Relaxed structures from a DFT study of interstitial Na at the coherent twin boundary on (111) in Si (Fd-3m)

They can include metastable forms, forms that only their symmetry keeps from distorting, and reference structures, such as a clean host or a free molecule. Many lattices were held, and may come from another functional. Learned potentials proposed many of the starting structures, and made any amorphous part.

A periodic cell with the fault and a point defect at one site (1 Na and 288 Si atoms, charge +1), relaxed in r2SCAN:
289
Lattice="11.54 -6.6626 0 0 13.3252 0 0 0 37.7229" pbc="T T T"
Na 1.923 -1.11 0.783
Si 5.771 -3.331 2.342
Si 9.609 -3.326 2.344
Si 7.701 0.005 2.344
Si 1.923 3.333 2.342
Si 5.778 3.337 2.344
Si 9.616 3.331 2.342
Si 0 6.654 2.344
Si 3.846 6.654 2.344
Si 7.686 6.668 2.344
Si 11.5 -6.639 2.377
Si 3.886 0.024 2.377
Si 1.923 9.949 2.376
Si 7.692 -4.44 3.135
Si 11.535 -4.42 3.143
Si 5.791 -1.115 3.143
Si 9.617 -1.11 3.135
Si 3.852 2.242 3.143
Si 7.695 2.223 3.135
Si 11.525 2.207 3.143
Si 9.596 5.547 3.143
Si 1.923 5.551 3.135
Si 5.77 5.553 3.135
Si 3.862 8.87 3.143
Si 1.924 -1.11 3.283
Si 7.692 -4.44 5.49
Si 11.535 -4.436 5.498
Si 5.777 -1.108 5.498
Si 9.616 -1.11 5.491
Si 3.851 2.227 5.498
Si 7.694 2.222 5.49
Si 11.538 2.215 5.498
Si 1.923 5.552 5.49
Si 5.77 5.553 5.491
Si 9.61 5.554 5.498
Si 3.849 8.878 5.498
Si 1.923 -1.11 5.603
Si 9.614 -5.55 6.278
Si 3.868 -2.232 6.297
Si 7.697 -2.222 6.279
Si 1.923 1.135 6.297
Si 5.773 1.113 6.278
Si 9.613 1.109 6.279
Si 0 4.447 6.279
Si 3.847 4.447 6.279
Si 7.69 4.441 6.279
Si 11.52 4.431 6.297
Si 1.923 7.771 6.278
Si 5.774 7.772 6.279
Si 9.615 -5.551 8.631
Si 3.853 -2.224 8.646
Si 7.695 -2.221 8.632
Si 1.923 1.119 8.646
Si 5.771 1.112 8.631
Si 9.615 1.11 8.632
Si 0 4.445 8.632
Si 3.847 4.444 8.632
Si 7.691 4.442 8.632
Si 11.533 4.439 8.645
Si 1.923 7.772 8.631
Si 5.771 7.773 8.632
Si 11.538 -6.66 9.419
Si 5.776 -3.334 9.424
Si 9.618 -3.33 9.418
Si 3.849 0.002 9.419
Si 7.693 0 9.418
Si 1.923 3.34 9.424
Si 5.769 3.333 9.418
Si 9.61 3.329 9.424
Si -0.001 6.664 9.418
Si 3.847 6.664 9.418
Si 7.694 6.662 9.418
Si 1.923 9.992 9.419
Si 5.772 -3.332 11.795
Si 9.617 -3.33 11.79
Si -0.001 0.001 11.792
Si 3.847 0.001 11.792
Si 7.693 0.001 11.79
Si 1.923 3.335 11.795
Si 5.769 3.332 11.791
Si 9.614 3.331 11.795
Si 0 6.664 11.791
Si 3.847 6.664 11.79
Si 7.694 6.663 11.79
Si 1.923 9.994 11.792
Si 9.616 -5.551 12.576
Si 3.847 -2.22 12.576
Si 7.695 -2.22 12.577
Si 1.923 1.112 12.576
Si 5.77 1.112 12.576
Si 9.616 1.11 12.577
Si -0.001 4.444 12.577
Si 3.847 4.444 12.577
Si 7.692 4.443 12.577
Si 1.923 7.773 12.576
Si 5.77 7.773 12.577
Si -0.001 11.105 12.576
Si 9.617 -5.551 14.928
Si 3.847 -2.22 14.928
Si 7.694 -2.219 14.929
Si 1.924 1.112 14.928
Si 5.77 1.112 14.928
Si 9.617 1.111 14.929
Si 0 4.443 14.929
Si 3.847 4.443 14.929
Si 7.693 4.443 14.929
Si 1.924 7.774 14.928
Si 5.77 7.774 14.929
Si 0 11.106 14.928
Si 7.693 -4.441 15.709
Si 1.923 -1.109 15.709
Si 5.77 -1.109 15.709
Si 9.617 -1.109 15.711
Si 0 2.222 15.709
Si 3.847 2.222 15.709
Si 7.693 2.222 15.709
Si 1.923 5.553 15.709
Si 5.77 5.553 15.711
Si 9.617 5.553 15.709
Si 0 8.885 15.709
Si 3.847 8.884 15.709
Si 7.694 -4.44 18.063
Si 1.924 -1.109 18.062
Si 5.77 -1.109 18.063
Si 9.617 -1.109 18.064
Si 0 2.222 18.063
Si 3.847 2.222 18.063
Si 7.694 2.222 18.063
Si 1.924 5.554 18.063
Si 5.77 5.554 18.064
Si 9.617 5.554 18.063
Si 0 8.885 18.063
Si 3.847 8.885 18.063
Si 5.77 -3.33 18.845
Si 9.617 -3.33 18.845
Si 0 0.001 18.844
Si 3.847 0.001 18.844
Si 7.693 0.001 18.845
Si 1.924 3.332 18.845
Si 5.77 3.332 18.845
Si 9.617 3.333 18.844
Si 0 6.664 18.845
Si 3.847 6.664 18.845
Si 7.694 6.664 18.845
Si 1.924 9.995 18.845
Si 5.77 -3.33 21.199
Si 9.617 -3.33 21.199
Si 0 0.001 21.198
Si 3.847 0.001 21.198
Si 7.694 0.002 21.199
Si 1.924 3.333 21.198
Si 5.77 3.333 21.199
Si 9.617 3.333 21.198
Si 0 6.664 21.199
Si 3.847 6.664 21.199
Si 7.694 6.664 21.199
Si 1.924 9.995 21.198
Si 9.617 -5.551 21.98
Si 3.847 -2.219 21.981
Si 7.693 -2.219 21.98
Si 1.924 1.112 21.981
Si 5.77 1.112 21.98
Si 9.617 1.112 21.98
Si 0 4.443 21.98
Si 3.847 4.443 21.98
Si 7.694 4.443 21.98
Si 1.924 7.774 21.98
Si 5.77 7.774 21.98
Si 0 11.106 21.98
Si 9.617 -5.551 24.334
Si 3.847 -2.219 24.334
Si 7.694 -2.219 24.334
Si 1.924 1.112 24.334
Si 5.771 1.112 24.334
Si 9.617 1.112 24.334
Si 0.001 4.443 24.334
Si 3.847 4.443 24.334
Si 7.694 4.443 24.334
Si 1.924 7.774 24.334
Si 5.77 7.775 24.334
Si 0.001 11.106 24.334
Si 7.694 -4.44 25.115
Si 1.924 -1.109 25.116
Si 5.77 -1.109 25.115
Si 9.617 -1.109 25.115
Si 0 2.222 25.115
Si 3.847 2.222 25.115
Si 7.694 2.222 25.115
Si 1.924 5.554 25.115
Si 5.77 5.554 25.115
Si 9.617 5.554 25.115
Si 0.001 8.885 25.115
Si 3.847 8.885 25.115
Si 7.694 -4.44 27.467
Si 1.924 -1.109 27.468
Si 5.771 -1.108 27.467
Si 9.617 -1.109 27.467
Si 0 2.222 27.467
Si 3.848 2.222 27.467
Si 7.694 2.223 27.467
Si 1.924 5.553 27.467
Si 5.771 5.554 27.467
Si 9.618 5.555 27.467
Si 0.001 8.885 27.467
Si 3.847 8.885 27.467
Si 5.769 -3.329 28.25
Si 9.617 -3.329 28.252
Si 0.001 0.001 28.254
Si 3.847 0.001 28.254
Si 7.694 0.002 28.252
Si 1.924 3.332 28.251
Si 5.771 3.333 28.252
Si 9.618 3.333 28.25
Si 0 6.664 28.252
Si 3.847 6.664 28.252
Si 7.693 6.664 28.252
Si 1.924 9.996 28.254
Si 5.768 -3.328 30.622
Si 9.615 -3.329 30.625
Si 0 0.002 30.627
Si 3.847 0.001 30.627
Si 7.696 0.002 30.625
Si 1.924 3.33 30.622
Si 5.772 3.334 30.625
Si 9.62 3.334 30.622
Si 0 6.662 30.625
Si 3.847 6.662 30.625
Si 7.692 6.665 30.625
Si 1.924 9.995 30.627
Si 7.69 -4.438 31.406
Si 1.924 -1.109 31.414
Si 5.772 -1.108 31.41
Si 9.617 -1.109 31.413
Si -0.001 2.223 31.41
Si 3.849 2.223 31.41
Si 7.698 2.225 31.406
Si 1.924 5.549 31.406
Si 5.771 5.554 31.413
Si 9.616 5.555 31.41
Si 0.001 8.883 31.41
Si 3.847 8.883 31.41
Si 7.684 -4.435 33.756
Si 11.537 -4.436 33.761
Si 1.923 -1.109 33.767
Si 5.776 -1.109 33.761
Si 9.617 -1.109 33.766
Si 3.85 2.227 33.761
Si 7.703 2.227 33.756
Si 11.537 2.216 33.761
Si 1.924 5.542 33.756
Si 5.77 5.553 33.766
Si 9.611 5.553 33.761
Si 3.85 8.879 33.761
Si 9.607 -5.545 34.528
Si 3.852 -2.222 34.536
Si 1.924 1.117 34.536
Si 5.78 1.118 34.528
Si 11.536 4.44 34.536
Si 1.924 7.763 34.528
Si 7.695 -2.219 34.552
Si 11.539 -2.219 34.552
Si 9.617 1.11 34.552
Si 3.849 4.444 34.552
Si 7.692 4.444 34.552
Si 5.77 7.772 34.552
Si 9.53 -5.501 36.876
Si 3.882 -2.24 36.885
Si 7.691 -2.212 36.908
Si 11.534 -2.226 36.908
Si 9.625 1.109 36.908
Si 1.923 1.152 36.885
Si 5.856 1.161 36.877
Si 3.853 4.436 36.908
Si 11.504 4.422 36.885
Si 7.696 4.451 36.908
Si 1.924 7.674 36.876
Si 5.761 7.772 36.908
Si 11.421 -6.593 37.659
Si 5.786 -3.34 37.709
Si 9.608 -3.309 37.71
Si 7.717 -0.002 37.71
Si 11.526 -0.018 37.71
Si 3.966 0.07 37.66
Si 9.601 3.323 37.709
Si 1.923 3.351 37.709
Si 5.78 3.354 37.711
Si 3.861 6.645 37.711
Si 7.67 6.661 37.711
Si 1.923 9.857 37.659

A periodic cell with the fault and a point defect at one site (1 Na and 288 Si atoms, charge +1), relaxed in r2SCAN:
289
Lattice="11.54 -6.6626 0 0 13.3252 0 0 0 37.7229" pbc="T T T"
Si 5.767 -3.326 2.326
Si 9.616 -3.327 2.331
Si -0.001 0.004 2.331
Si 3.846 0.004 2.331
Si 7.693 0.004 2.331
Si 1.923 3.333 2.326
Si 5.769 3.335 2.331
Si 9.618 3.337 2.326
Si -0.001 6.667 2.331
Si 3.846 6.667 2.331
Si 7.692 6.667 2.331
Si 1.923 9.998 2.331
Si 7.689 -4.436 3.108
Si 1.923 -1.106 3.115
Si 5.769 -1.107 3.113
Si 9.616 -1.106 3.114
Si 0 2.225 3.113
Si 3.846 2.225 3.114
Si 7.696 2.227 3.108
Si 1.923 5.552 3.108
Si 5.769 5.556 3.114
Si 9.617 5.556 3.114
Si -0.001 8.888 3.114
Si 3.846 8.888 3.114
Si 7.683 -4.433 5.46
Si 1.922 -1.107 5.471
Si 5.771 -1.108 5.469
Si 9.616 -1.107 5.468
Si -0.001 2.227 5.469
Si 3.846 2.227 5.469
Si 7.702 2.23 5.46
Si 11.538 2.224 5.469
Si 1.923 5.545 5.46
Si 5.769 5.556 5.468
Si 9.614 5.555 5.469
Si 3.847 8.886 5.469
Si 9.606 -5.543 6.232
Si 5.779 1.12 6.232
Si 1.923 7.766 6.232
Si 3.845 -2.216 6.254
Si 7.693 -2.216 6.254
Si 11.538 -2.217 6.254
Si 1.923 1.113 6.254
Si 9.617 1.113 6.254
Si 3.848 4.445 6.254
Si 7.692 4.447 6.254
Si 5.768 7.776 6.254
Si 0 11.109 6.254
Si 9.55 -5.511 8.578
Si 3.859 -2.225 8.608
Si 7.688 -2.21 8.607
Si 11.535 -2.225 8.607
Si 1.922 1.129 8.608
Si 9.624 1.114 8.607
Si 5.834 1.151 8.578
Si 3.85 4.438 8.607
Si 11.526 4.437 8.609
Si 7.696 4.452 8.607
Si 1.923 7.701 8.578
Si 5.761 7.777 8.607
Si 11.447 -6.606 9.37
Si 5.777 -3.332 9.407
Si 9.607 -3.312 9.407
Si 7.71 0.004 9.406
Si 11.531 -0.012 9.407
Si 3.937 0.056 9.37
Si 1.923 3.343 9.407
Si 5.778 3.35 9.407
Si 9.608 3.331 9.407
Si 3.855 6.651 9.407
Si 7.675 6.666 9.406
Si 1.923 9.891 9.371
Na 1.922 -1.109 10.594
Si 11.448 -6.606 11.816
Si 5.777 -3.332 11.78
Si 9.607 -3.313 11.78
Si 7.711 0.004 11.78
Si 11.531 -0.012 11.78
Si 3.937 0.056 11.816
Si 1.923 3.343 11.779
Si 5.778 3.35 11.78
Si 9.609 3.331 11.779
Si 3.855 6.65 11.78
Si 7.675 6.667 11.78
Si 1.923 9.891 11.816
Si 9.551 -5.511 12.608
Si 3.859 -2.225 12.578
Si 7.688 -2.21 12.58
Si 11.535 -2.225 12.58
Si 1.922 1.129 12.577
Si 9.624 1.114 12.58
Si 5.834 1.151 12.608
Si 3.85 4.438 12.58
Si 11.526 4.438 12.578
Si 7.697 4.452 12.58
Si 1.923 7.701 12.609
Si 5.761 7.777 12.58
Si 3.846 -2.216 14.933
Si 7.694 -2.215 14.933
Si 11.538 -2.217 14.933
Si 1.923 1.113 14.932
Si 9.618 1.113 14.933
Si 3.848 4.445 14.933
Si 7.693 4.447 14.933
Si 5.769 7.776 14.933
Si 0.001 11.109 14.933
Si 9.607 -5.543 14.955
Si 5.779 1.12 14.955
Si 1.923 7.766 14.955
Si 7.684 -4.432 15.727
Si 1.923 -1.107 15.715
Si 5.771 -1.107 15.718
Si 9.617 -1.107 15.718
Si 0 2.227 15.718
Si 3.846 2.226 15.718
Si 7.702 2.23 15.727
Si 11.538 2.224 15.718
Si 1.923 5.545 15.727
Si 5.77 5.556 15.718
Si 9.615 5.555 15.718
Si 3.848 8.886 15.718
Si 7.69 -4.435 18.079
Si 1.923 -1.106 18.072
Si 5.77 -1.106 18.073
Si 9.617 -1.106 18.073
Si 0.001 2.225 18.073
Si 3.846 2.225 18.073
Si 7.697 2.227 18.079
Si 1.924 5.552 18.079
Si 5.77 5.556 18.073
Si 9.618 5.556 18.073
Si 0 8.888 18.073
Si 3.847 8.889 18.073
Si 5.768 -3.326 18.86
Si 9.617 -3.327 18.856
Si 0 0.004 18.856
Si 3.846 0.004 18.855
Si 7.694 0.004 18.856
Si 1.923 3.333 18.86
Si 5.77 3.336 18.856
Si 9.619 3.337 18.86
Si 0 6.667 18.856
Si 3.847 6.667 18.856
Si 7.693 6.667 18.856
Si 1.923 9.998 18.855
Si 5.769 -3.326 21.214
Si 9.617 -3.327 21.21
Si 0.001 0.004 21.211
Si 3.847 0.004 21.21
Si 7.693 0.004 21.21
Si 1.924 3.334 21.214
Si 5.77 3.336 21.211
Si 9.618 3.337 21.214
Si 0 6.668 21.211
Si 3.847 6.667 21.21
Si 7.694 6.667 21.21
Si 1.924 9.999 21.21
Si 9.617 -5.548 21.993
Si 3.846 -2.216 21.995
Si 7.694 -2.216 21.994
Si 1.924 1.114 21.995
Si 5.77 1.115 21.993
Si 9.617 1.115 21.994
Si 0 4.446 21.994
Si 3.847 4.446 21.994
Si 7.693 4.446 21.994
Si 1.924 7.778 21.993
Si 5.77 7.777 21.994
Si 0.001 11.109 21.995
Si 9.617 -5.547 24.348
Si 3.846 -2.216 24.349
Si 7.694 -2.216 24.348
Si 1.923 1.115 24.349
Si 5.77 1.115 24.348
Si 9.616 1.115 24.348
Si 0 4.447 24.348
Si 3.847 4.447 24.348
Si 7.693 4.447 24.348
Si 1.923 7.778 24.348
Si 5.77 7.778 24.348
Si 0 11.11 24.349
Si 7.693 -4.437 25.13
Si 1.923 -1.106 25.132
Si 5.77 -1.106 25.13
Si 9.616 -1.105 25.13
Si 0 2.226 25.13
Si 3.847 2.226 25.13
Si 7.693 2.226 25.13
Si 1.923 5.557 25.13
Si 5.77 5.557 25.13
Si 9.616 5.557 25.13
Si 0 8.888 25.13
Si 3.846 8.888 25.13
Si 7.693 -4.436 27.482
Si 1.923 -1.105 27.483
Si 5.77 -1.105 27.482
Si 9.617 -1.105 27.482
Si 0 2.226 27.482
Si 3.847 2.226 27.482
Si 7.693 2.226 27.482
Si 1.923 5.558 27.482
Si 5.77 5.557 27.482
Si 9.616 5.558 27.482
Si 0 8.889 27.482
Si 3.847 8.889 27.482
Si 5.77 -3.326 28.268
Si 9.616 -3.326 28.268
Si -0.001 0.005 28.268
Si 3.847 0.005 28.268
Si 7.693 0.005 28.268
Si 1.923 3.336 28.268
Si 5.77 3.336 28.268
Si 9.616 3.336 28.268
Si 0 6.668 28.268
Si 3.846 6.668 28.268
Si 7.693 6.668 28.268
Si 1.923 9.999 28.268
Si 5.769 -3.327 30.641
Si 9.616 -3.327 30.641
Si -0.001 0.005 30.641
Si 3.846 0.005 30.641
Si 7.693 0.005 30.641
Si 1.923 3.336 30.641
Si 5.769 3.336 30.641
Si 9.616 3.336 30.641
Si -0.001 6.667 30.641
Si 3.846 6.667 30.641
Si 7.693 6.667 30.641
Si 1.923 9.998 30.641
Si 7.693 -4.437 31.427
Si 1.923 -1.106 31.426
Si 5.77 -1.106 31.427
Si 9.616 -1.106 31.427
Si -0.001 2.226 31.427
Si 3.846 2.226 31.427
Si 7.693 2.226 31.427
Si 1.923 5.557 31.427
Si 5.77 5.557 31.427
Si 9.616 5.557 31.427
Si -0.001 8.888 31.427
Si 3.846 8.888 31.427
Si 7.693 -4.437 33.779
Si 1.923 -1.106 33.778
Si 5.769 -1.106 33.779
Si 9.616 -1.106 33.779
Si -0.001 2.225 33.779
Si 3.846 2.225 33.779
Si 7.692 2.225 33.779
Si 1.923 5.557 33.779
Si 5.769 5.557 33.779
Si 9.616 5.557 33.779
Si -0.001 8.888 33.779
Si 3.846 8.888 33.779
Si 9.616 -5.548 34.562
Si 3.846 -2.216 34.56
Si 7.693 -2.216 34.561
Si 1.923 1.114 34.56
Si 5.769 1.115 34.562
Si 9.616 1.115 34.561
Si -0.001 4.446 34.561
Si 3.846 4.446 34.561
Si 7.693 4.446 34.561
Si 1.923 7.778 34.562
Si 5.77 7.777 34.561
Si 0 11.109 34.56
Si 9.616 -5.548 36.916
Si 3.845 -2.216 36.915
Si 7.693 -2.217 36.916
Si 1.923 1.114 36.914
Si 5.769 1.115 36.916
Si 9.616 1.114 36.916
Si -0.001 4.446 36.916
Si 3.846 4.446 36.916
Si 7.692 4.446 36.916
Si 1.923 7.778 36.916
Si 5.769 7.777 36.916
Si 0 11.109 36.915
Si 5.768 -3.326 37.696
Si 9.616 -3.327 37.699
Si 0 0.004 37.699
Si 3.846 0.004 37.699
Si 7.692 0.004 37.699
Si 1.923 3.334 37.696
Si 5.769 3.336 37.699
Si 9.617 3.336 37.696
Si -0.001 6.667 37.699
Si 3.846 6.667 37.699
Si 7.693 6.667 37.699
Si 1.923 9.999 37.699

A periodic cell with the fault and a point defect at one site (1 Na and 288 Si atoms, charge +1), relaxed in r2SCAN:
289
Lattice="11.54 -6.6626 0 0 13.3252 0 0 0 37.7229" pbc="T T T"
Na 3.847 2.22 0.782
Si 9.609 -3.327 2.345
Si 0 -0.001 2.344
Si 7.694 -0.001 2.344
Si 11.533 0.004 2.345
Si 9.625 3.335 2.345
Si 3.847 6.663 2.343
Si 7.701 6.666 2.345
Si 1.924 9.984 2.345
Si 5.77 9.984 2.345
Si 3.847 -0.047 2.376
Si 1.884 3.354 2.376
Si 5.81 3.354 2.376
Si 7.694 -4.442 3.136
Si 11.52 -4.448 3.144
Si 5.786 -1.126 3.145
Si 9.615 -1.11 3.137
Si 7.714 2.215 3.144
Si 1.918 5.572 3.145
Si 5.776 5.572 3.144
Si 9.619 5.553 3.137
Si 0 8.883 3.137
Si 3.847 8.881 3.136
Si 1.909 12.199 3.144
Si 3.847 2.22 3.283
Si 7.694 -4.442 5.493
Si 11.534 -4.441 5.499
Si 5.772 -1.117 5.499
Si 9.616 -1.11 5.492
Si 7.7 2.222 5.499
Si 1.919 5.557 5.499
Si 5.775 5.557 5.499
Si 9.618 5.552 5.492
Si 0 8.883 5.493
Si 3.847 8.882 5.492
Si 1.922 12.208 5.499
Si 3.847 2.22 5.602
Si 7.697 -2.223 6.281
Si 11.538 -2.219 6.28
Si 1.903 1.098 6.298
Si 5.791 1.098 6.298
Si 9.621 1.108 6.281
Si 7.696 4.443 6.28
Si 11.537 4.439 6.281
Si 3.847 4.465 6.299
Si 1.924 7.777 6.281
Si 5.771 7.777 6.281
Si 9.614 7.771 6.281
Si 3.847 11.101 6.28
Si 7.695 -2.222 8.633
Si 1.917 1.107 8.647
Si 5.777 1.106 8.647
Si 9.619 1.11 8.633
Si -0.001 4.442 8.633
Si 3.847 4.449 8.647
Si 7.695 4.442 8.632
Si 11.539 4.44 8.633
Si 1.923 7.775 8.633
Si 5.771 7.775 8.633
Si 9.615 7.772 8.634
Si 3.847 11.103 8.632
Si 5.771 -3.331 9.42
Si 9.617 -3.333 9.419
Si 3.847 -0.002 9.42
Si 7.7 -0.004 9.425
Si 1.922 3.333 9.421
Si 5.773 3.332 9.421
Si 9.617 3.33 9.419
Si 0.002 6.663 9.419
Si 3.847 6.67 9.425
Si 7.693 6.663 9.419
Si 11.534 6.659 9.426
Si 1.923 9.995 9.419
Si 5.771 -3.331 11.792
Si 9.618 -3.332 11.792
Si 3.847 -0.001 11.793
Si 7.696 -0.001 11.796
Si 1.923 3.332 11.793
Si 5.771 3.332 11.793
Si 9.617 3.331 11.792
Si 0.001 6.663 11.792
Si 3.847 6.665 11.796
Si 7.693 6.663 11.792
Si 11.538 6.662 11.797
Si 1.924 9.995 11.792
Si 9.616 -5.552 12.579
Si 3.847 -2.221 12.578
Si 7.695 -2.222 12.579
Si 1.923 1.11 12.577
Si 5.771 1.11 12.577
Si 9.619 1.111 12.579
Si 0 4.442 12.578
Si 3.847 4.443 12.577
Si 7.694 4.442 12.578
Si 1.923 7.774 12.579
Si 5.771 7.774 12.579
Si 0 11.103 12.579
Si 9.617 -5.552 14.931
Si 3.848 -2.22 14.93
Si 7.694 -2.221 14.93
Si 1.924 1.111 14.929
Si 5.771 1.111 14.929
Si 9.618 1.111 14.93
Si 0.001 4.442 14.93
Si 3.848 4.442 14.929
Si 7.694 4.442 14.93
Si 1.924 7.774 14.93
Si 5.771 7.774 14.93
Si 0.001 11.104 14.93
Si 7.694 -4.441 15.712
Si 1.924 -1.11 15.71
Si 5.771 -1.11 15.71
Si 9.618 -1.11 15.711
Si 0.001 2.221 15.71
Si 3.847 2.221 15.71
Si 7.694 2.221 15.71
Si 1.924 5.553 15.71
Si 5.771 5.553 15.71
Si 9.617 5.552 15.711
Si 0.001 8.884 15.712
Si 3.847 8.884 15.711
Si 7.694 -4.441 18.065
Si 1.924 -1.11 18.064
Si 5.771 -1.11 18.064
Si 9.617 -1.11 18.064
Si 0.001 2.221 18.064
Si 3.847 2.221 18.064
Si 7.694 2.221 18.064
Si 1.924 5.553 18.064
Si 5.771 5.553 18.064
Si 9.617 5.553 18.065
Si 0.001 8.884 18.065
Si 3.847 8.884 18.064
Si 5.77 -3.331 18.846
Si 9.617 -3.331 18.846
Si 0.001 0.001 18.846
Si 3.847 0.001 18.846
Si 7.694 0.001 18.846
Si 1.924 3.332 18.846
Si 5.77 3.332 18.846
Si 9.617 3.332 18.846
Si 0.001 6.663 18.846
Si 3.847 6.663 18.846
Si 7.694 6.663 18.846
Si 1.924 9.995 18.846
Si 5.77 -3.331 21.2
Si 9.617 -3.33 21.2
Si 0 0.001 21.2
Si 3.847 0.001 21.2
Si 7.693 0.001 21.2
Si 1.923 3.332 21.2
Si 5.77 3.332 21.2
Si 9.617 3.332 21.2
Si 0 6.663 21.2
Si 3.847 6.663 21.2
Si 7.693 6.663 21.2
Si 1.923 9.995 21.2
Si 9.617 -5.551 21.981
Si 3.847 -2.22 21.981
Si 7.693 -2.22 21.982
Si 1.923 1.111 21.982
Si 5.77 1.111 21.982
Si 9.616 1.111 21.981
Si 0 4.442 21.981
Si 3.847 4.442 21.981
Si 7.693 4.442 21.981
Si 1.923 7.774 21.981
Si 5.77 7.774 21.981
Si 0 11.105 21.981
Si 9.616 -5.551 24.335
Si 3.846 -2.22 24.335
Si 7.693 -2.22 24.335
Si 1.923 1.111 24.335
Si 5.77 1.111 24.335
Si 9.616 1.111 24.335
Si -0.001 4.443 24.335
Si 3.846 4.443 24.335
Si 7.693 4.443 24.335
Si 1.923 7.774 24.335
Si 5.77 7.774 24.335
Si 0 11.105 24.335
Si 7.693 -4.441 25.116
Si 1.923 -1.11 25.116
Si 5.769 -1.11 25.116
Si 9.616 -1.11 25.116
Si 0 2.222 25.116
Si 3.846 2.222 25.117
Si 7.693 2.222 25.116
Si 1.923 5.553 25.116
Si 5.77 5.552 25.116
Si 9.616 5.553 25.116
Si -0.001 8.884 25.116
Si 3.846 8.884 25.116
Si 7.693 -4.441 27.467
Si 1.924 -1.11 27.468
Si 5.769 -1.11 27.468
Si 9.616 -1.109 27.468
Si 0 2.223 27.468
Si 3.846 2.222 27.469
Si 7.693 2.222 27.468
Si 1.922 5.553 27.468
Si 5.77 5.553 27.468
Si 9.617 5.553 27.468
Si 0 8.884 27.467
Si 3.846 8.884 27.468
Si 5.77 -3.331 28.253
Si 9.615 -3.33 28.253
Si 0.001 0.001 28.251
Si 3.846 0.001 28.254
Si 7.692 0.001 28.251
Si 1.923 3.332 28.254
Si 5.769 3.332 28.254
Si 9.617 3.332 28.253
Si -0.001 6.664 28.253
Si 3.846 6.662 28.251
Si 7.693 6.664 28.253
Si 1.923 9.994 28.253
Si 9.615 -3.33 30.625
Si 0.002 0.002 30.623
Si 3.846 0 30.628
Si 7.691 0.002 30.623
Si 11.538 0.001 30.626
Si 1.923 3.332 30.628
Si 5.77 3.332 30.627
Si 9.618 3.333 30.625
Si 3.846 6.66 30.623
Si 7.695 6.664 30.625
Si 1.923 9.992 30.625
Si 5.77 9.992 30.625
Si 7.693 -4.441 31.414
Si 11.538 -4.44 31.41
Si 5.77 -1.112 31.41
Si 9.613 -1.108 31.407
Si 3.847 2.221 31.413
Si 7.695 2.222 31.41
Si 1.921 5.553 31.41
Si 5.772 5.553 31.41
Si 9.621 5.555 31.407
Si 0 8.884 31.414
Si 3.847 8.879 31.407
Si 1.923 12.213 31.41
Si 7.693 -4.442 33.766
Si 11.534 -4.442 33.762
Si 5.773 -1.116 33.762
Si 9.607 -1.105 33.757
Si 3.847 2.221 33.767
Si 7.7 2.221 33.762
Si 1.92 5.557 33.762
Si 5.773 5.557 33.761
Si 9.627 5.558 33.756
Si 0 8.883 33.766
Si 3.847 8.872 33.756
Si 1.92 12.209 33.762
Si 11.53 -2.215 34.528
Si 1.919 1.108 34.536
Si 5.775 1.108 34.536
Si 3.847 4.447 34.536
Si 7.704 4.448 34.528
Si 3.847 11.092 34.528
Si 9.615 -5.551 34.553
Si 7.693 -2.223 34.553
Si 9.619 1.111 34.553
Si 1.922 7.774 34.553
Si 5.772 7.774 34.553
Si 0 11.102 34.553
Si 9.619 -5.544 36.909
Si 7.685 -2.224 36.909
Si 11.453 -2.171 36.877
Si 1.887 1.088 36.884
Si 5.807 1.089 36.884
Si 9.614 1.119 36.908
Si 3.847 4.483 36.885
Si 7.781 4.491 36.877
Si 1.917 7.766 36.909
Si 5.776 7.766 36.908
Si 3.847 11.003 36.877
Si 0.009 11.101 36.908
Si 9.594 -3.334 37.712
Si 3.847 -0.138 37.659
Si 7.71 -0.01 37.71
Si 11.531 0.021 37.712
Si 9.64 3.329 37.712
Si 1.805 3.399 37.659
Si 5.889 3.399 37.659
Si 3.847 6.68 37.71
Si 7.703 6.684 37.712
Si 11.524 6.653 37.71
Si 1.91 9.974 37.712
Si 5.784 9.974 37.712
